Relaxed surfaces of Ca5As3 (P63/mcm)

Miller indices refer to the conventional cell with roughly a = 8.5 Å, c = 6.8 Å. A slab's termination, or an adsorbate's site, needn't be the most stable one. Unless it was free, the lattice is the bulk crystal's, which may come from another functional.

A (0001) slab (12 As and 20 Ca atoms, net moment 1.9 μB), relaxed in RPBE with the first 16 atoms held:
32
Lattice="8.6035 0 0 -4.3018 7.4509 0 0 0 27.1643" pbc="T T F"
Ca 2.182 0 10.98
As 5.25 0 10.98
Ca -1.091 1.89 10.98
As 1.677 2.904 10.98
As -2.625 4.547 10.98
Ca 3.211 5.561 10.98
Ca 4.302 2.484 12.715
Ca 0 4.967 12.715
As 3.353 0 14.45
Ca 6.421 0 14.45
Ca 1.091 1.89 14.45
As -1.677 2.904 14.45
As 2.625 4.547 14.45
Ca -3.211 5.561 14.45
Ca 4.302 2.484 16.184
Ca 0 4.967 16.184
Ca 6.024 0 7.419
Ca 1.29 2.234 7.419
Ca -3.012 5.217 7.419
As 3.048 0 7.828
As -1.524 2.64 7.828
As 2.778 4.811 7.828
Ca 4.302 2.484 9.181
Ca 0 4.967 9.181
Ca 2.152 0 17.613
Ca -1.076 1.864 17.613
Ca 3.226 5.587 17.613
As 5.156 0 18.193
As 1.724 2.986 18.193
As -2.578 4.465 18.193
Ca 4.302 2.484 19.73
Ca 0 4.967 19.73

A (0001) slab with N added as an adsorbate (12 As, 20 Ca and 1 N atoms, net moment 1 μB), relaxed in RPBE with the first 24 atoms held:
33
Lattice="8.6035 0 0 -4.3018 7.4509 0 0 0 27.1643" pbc="T T F"
Ca 6.024 0 6.169
Ca 1.29 2.234 6.169
Ca -3.012 5.217 6.169
As 3.048 0 6.578
As -1.524 2.64 6.578
As 2.778 4.811 6.578
Ca 4.302 2.484 7.931
Ca 0 4.967 7.931
Ca 2.182 0 9.73
As 5.25 0 9.73
Ca -1.091 1.89 9.73
As 1.677 2.904 9.73
As -2.625 4.547 9.73
Ca 3.211 5.561 9.73
Ca 4.302 2.484 11.465
Ca 0 4.967 11.465
As 3.353 0 13.2
Ca 6.421 0 13.2
Ca 1.091 1.89 13.2
As -1.677 2.904 13.2
As 2.625 4.547 13.2
Ca -3.211 5.561 13.2
Ca 4.302 2.484 14.934
Ca 0 4.967 14.934
As 5.67 0 16.439
Ca -1.177 2.196 16.358
Ca 3.125 5.255 16.358
As 1.583 2.847 16.81
As 5.884 4.604 16.809
Ca 1.357 0 18.047
Ca 4.153 1.802 18.485
Ca -0.149 5.649 18.484
N 3.188 0 19.095

A (0001) slab with N added as an adsorbate (12 As, 20 Ca and 1 N atoms, net moment 0.8 μB), relaxed in RPBE with the first 24 atoms held:
33
Lattice="8.6035 0 0 -4.3018 7.4509 0 0 0 27.1643" pbc="T T F"
Ca 6.024 0 6.169
Ca 1.29 2.234 6.169
Ca -3.012 5.217 6.169
As 3.048 0 6.578
As -1.524 2.64 6.578
As 2.778 4.811 6.578
Ca 4.302 2.484 7.931
Ca 0 4.967 7.931
Ca 2.182 0 9.73
As 5.25 0 9.73
Ca -1.091 1.89 9.73
As 1.677 2.904 9.73
As -2.625 4.547 9.73
Ca 3.211 5.561 9.73
Ca 4.302 2.484 11.465
Ca 0 4.967 11.465
As 3.353 0 13.2
Ca 6.421 0 13.2
Ca 1.091 1.89 13.2
As -1.677 2.904 13.2
As 2.625 4.547 13.2
Ca -3.211 5.561 13.2
Ca 4.302 2.484 14.934
Ca 0 4.967 14.934
Ca 2.239 0.033 16.386
Ca 3.153 5.528 16.386
Ca -1.09 1.888 16.585
As -2.663 4.612 16.848
As 1.795 2.931 16.949
As 0.866 7.362 16.949
N -1.907 3.303 18.223
Ca 4.624 2.499 18.473
Ca -0.174 4.695 18.473

A (0001) slab with N added as an adsorbate (12 As, 20 Ca and 1 N atoms, net moment 0.7 μB), relaxed in RPBE with the first 24 atoms held:
33
Lattice="8.6035 0 0 -4.3018 7.4509 0 0 0 27.1643" pbc="T T F"
Ca 6.024 0 6.169
Ca 1.29 2.234 6.169
Ca -3.012 5.217 6.169
As 3.048 0 6.578
As -1.524 2.64 6.578
As 2.778 4.811 6.578
Ca 4.302 2.484 7.931
Ca 0 4.967 7.931
Ca 2.182 0 9.73
As 5.25 0 9.73
Ca -1.091 1.89 9.73
As 1.677 2.904 9.73
As -2.625 4.547 9.73
Ca 3.211 5.561 9.73
Ca 4.302 2.484 11.465
Ca 0 4.967 11.465
As 3.353 0 13.2
Ca 6.421 0 13.2
Ca 1.091 1.89 13.2
As -1.677 2.904 13.2
As 2.625 4.547 13.2
Ca -3.211 5.561 13.2
Ca 4.302 2.484 14.934
Ca 0 4.967 14.934
N 0 0 14.906
Ca 1.992 -0.001 16.092
Ca -0.997 1.725 16.092
Ca 3.306 5.726 16.092
As 5.115 0 16.948
As 1.744 3.02 16.947
As -2.558 4.43 16.948
Ca 4.301 2.483 18.314
Ca 0 4.967 18.314

A (0001) slab (12 As and 20 Ca atoms, net moment 1.9 μB), relaxed in RPBE with the first 24 atoms held:
32
Lattice="8.6035 0 0 -4.3018 7.4509 0 0 0 27.1643" pbc="T T F"
Ca 6.024 0 6.169
Ca 1.29 2.234 6.169
Ca -3.012 5.217 6.169
As 3.048 0 6.578
As -1.524 2.64 6.578
As 2.778 4.811 6.578
Ca 4.302 2.484 7.931
Ca 0 4.967 7.931
Ca 2.182 0 9.73
As 5.25 0 9.73
Ca -1.091 1.89 9.73
As 1.677 2.904 9.73
As -2.625 4.547 9.73
Ca 3.211 5.561 9.73
Ca 4.302 2.484 11.465
Ca 0 4.967 11.465
As 3.353 0 13.2
Ca 6.421 0 13.2
Ca 1.091 1.89 13.2
As -1.677 2.904 13.2
As 2.625 4.547 13.2
Ca -3.211 5.561 13.2
Ca 4.302 2.484 14.934
Ca 0 4.967 14.934
Ca 2.113 0 16.42
Ca -1.07 1.886 16.356
Ca 3.231 5.565 16.356
As 5.193 0 16.764
As 1.701 3.024 17.026
As 6.002 4.427 17.024
Ca 4.245 2.283 18.469
Ca -0.057 5.167 18.468

A (0001) slab with C added as an adsorbate (12 As, 1 C and 20 Ca atoms, net moment 1.8 μB), relaxed in RPBE with the first 24 atoms held:
33
Lattice="8.6035 0 0 -4.3018 7.4509 0 0 0 27.1643" pbc="T T F"
Ca 6.024 0 6.169
Ca 1.29 2.234 6.169
Ca -3.012 5.217 6.169
As 3.048 0 6.578
As -1.524 2.64 6.578
As 2.778 4.811 6.578
Ca 4.302 2.484 7.931
Ca 0 4.967 7.931
Ca 2.182 0 9.73
As 5.25 0 9.73
Ca -1.091 1.89 9.73
As 1.677 2.904 9.73
As -2.625 4.547 9.73
Ca 3.211 5.561 9.73
Ca 4.302 2.484 11.465
Ca 0 4.967 11.465
As 3.353 0 13.2
Ca 6.421 0 13.2
Ca 1.091 1.89 13.2
As -1.677 2.904 13.2
As 2.625 4.547 13.2
Ca -3.211 5.561 13.2
Ca 4.302 2.484 14.934
Ca 0 4.967 14.934
As -2.617 4.533 16.289
Ca -1.124 1.947 16.392
Ca 2.053 0.061 16.792
Ca 3.222 5.703 16.792
As 5.123 0.209 17.119
As 1.559 3.119 17.119
C -3.121 5.406 18.135
Ca 4.493 3.11 18.436
Ca -0.638 5.115 18.436

A (0001) slab with C added as an adsorbate (12 As, 1 C and 20 Ca atoms, net moment 0.1 μB), relaxed in RPBE with the first 24 atoms held:
33
Lattice="8.6035 0 0 -4.3018 7.4509 0 0 0 27.1643" pbc="T T F"
Ca 6.024 0 6.169
Ca 1.29 2.234 6.169
Ca -3.012 5.217 6.169
As 3.048 0 6.578
As -1.524 2.64 6.578
As 2.778 4.811 6.578
Ca 4.302 2.484 7.931
Ca 0 4.967 7.931
Ca 2.182 0 9.73
As 5.25 0 9.73
Ca -1.091 1.89 9.73
As 1.677 2.904 9.73
As -2.625 4.547 9.73
Ca 3.211 5.561 9.73
Ca 4.302 2.484 11.465
Ca 0 4.967 11.465
As 3.353 0 13.2
Ca 6.421 0 13.2
Ca 1.091 1.89 13.2
As -1.677 2.904 13.2
As 2.625 4.547 13.2
Ca -3.211 5.561 13.2
Ca 4.302 2.484 14.934
Ca 0 4.967 14.934
Ca 2.252 0.039 16.322
Ca 3.142 5.52 16.322
Ca -1.051 1.82 16.676
As -2.696 4.669 16.791
As 1.809 2.922 16.902
As 0.867 7.345 16.902
C -1.951 3.379 18.186
Ca 4.522 2.476 18.436
Ca -0.103 4.773 18.436

A (0001) slab with C added as an adsorbate (12 As, 1 C and 20 Ca atoms), relaxed in RPBE with the first 24 atoms held:
33
Lattice="8.6035 0 0 -4.3018 7.4509 0 0 0 27.1643" pbc="T T F"
Ca 6.024 0 6.169
Ca 1.29 2.234 6.169
Ca -3.012 5.217 6.169
As 3.048 0 6.578
As -1.524 2.64 6.578
As 2.778 4.811 6.578
Ca 4.302 2.484 7.931
Ca 0 4.967 7.931
Ca 2.182 0 9.73
As 5.25 0 9.73
Ca -1.091 1.89 9.73
As 1.677 2.904 9.73
As -2.625 4.547 9.73
Ca 3.211 5.561 9.73
Ca 4.302 2.484 11.465
Ca 0 4.967 11.465
As 3.353 0 13.2
Ca 6.421 0 13.2
Ca 1.091 1.89 13.2
As -1.677 2.904 13.2
As 2.625 4.547 13.2
Ca -3.211 5.561 13.2
Ca 4.302 2.484 14.934
Ca 0 4.967 14.934
C 4.301 7.45 14.761
Ca 7.594 1.745 16.125
Ca 3.292 5.703 16.125
Ca -2.285 7.449 16.125
As 1.755 3.039 16.981
As 6.054 4.405 16.979
As 0.788 7.446 16.979
Ca 4.302 2.478 18.305
Ca -0.005 4.964 18.305

A (0001) slab with O added as an adsorbate (12 As, 20 Ca and 1 O atoms, net moment 1.9 μB), relaxed in RPBE with the first 24 atoms held:
33
Lattice="8.6035 0 0 -4.3018 7.4509 0 0 0 27.1643" pbc="T T F"
Ca 6.024 0 6.169
Ca 1.29 2.234 6.169
Ca -3.012 5.217 6.169
As 3.048 0 6.578
As -1.524 2.64 6.578
As 2.778 4.811 6.578
Ca 4.302 2.484 7.931
Ca 0 4.967 7.931
Ca 2.182 0 9.73
As 5.25 0 9.73
Ca -1.091 1.89 9.73
As 1.677 2.904 9.73
As -2.625 4.547 9.73
Ca 3.211 5.561 9.73
Ca 4.302 2.484 11.465
Ca 0 4.967 11.465
As 3.353 0 13.2
Ca 6.421 0 13.2
Ca 1.091 1.89 13.2
As -1.677 2.904 13.2
As 2.625 4.547 13.2
Ca -3.211 5.561 13.2
Ca 4.302 2.484 14.934
Ca 0 4.967 14.934
Ca 2.303 0.035 16.373
Ca 3.12 5.474 16.373
As -2.695 4.668 16.458
Ca -1.037 1.797 16.8
As 1.782 2.906 16.924
As 0.894 7.361 16.924
Ca 4.939 2.575 18.487
Ca -0.398 4.462 18.487
O -1.568 2.716 18.797

A (0001) slab with O added as an adsorbate (12 As, 20 Ca and 1 O atoms, net moment 1.7 μB), relaxed in RPBE with the first 24 atoms held:
33
Lattice="8.6035 0 0 -4.3018 7.4509 0 0 0 27.1643" pbc="T T F"
Ca 6.024 0 6.169
Ca 1.29 2.234 6.169
Ca -3.012 5.217 6.169
As 3.048 0 6.578
As -1.524 2.64 6.578
As 2.778 4.811 6.578
Ca 4.302 2.484 7.931
Ca 0 4.967 7.931
Ca 2.182 0 9.73
As 5.25 0 9.73
Ca -1.091 1.89 9.73
As 1.677 2.904 9.73
As -2.625 4.547 9.73
Ca 3.211 5.561 9.73
Ca 4.302 2.484 11.465
Ca 0 4.967 11.465
As 3.353 0 13.2
Ca 6.421 0 13.2
Ca 1.091 1.89 13.2
As -1.677 2.904 13.2
As 2.625 4.547 13.2
Ca -3.211 5.561 13.2
Ca 4.302 2.484 14.934
Ca 0 4.967 14.934
O 0 0 15.15
Ca 2.046 0 16.176
Ca -1.023 1.772 16.176
Ca 3.279 5.679 16.176
As 5.15 0 16.873
As 1.727 2.991 16.873
As -2.575 4.46 16.873
Ca 4.302 2.484 18.395
Ca 0 4.967 18.395
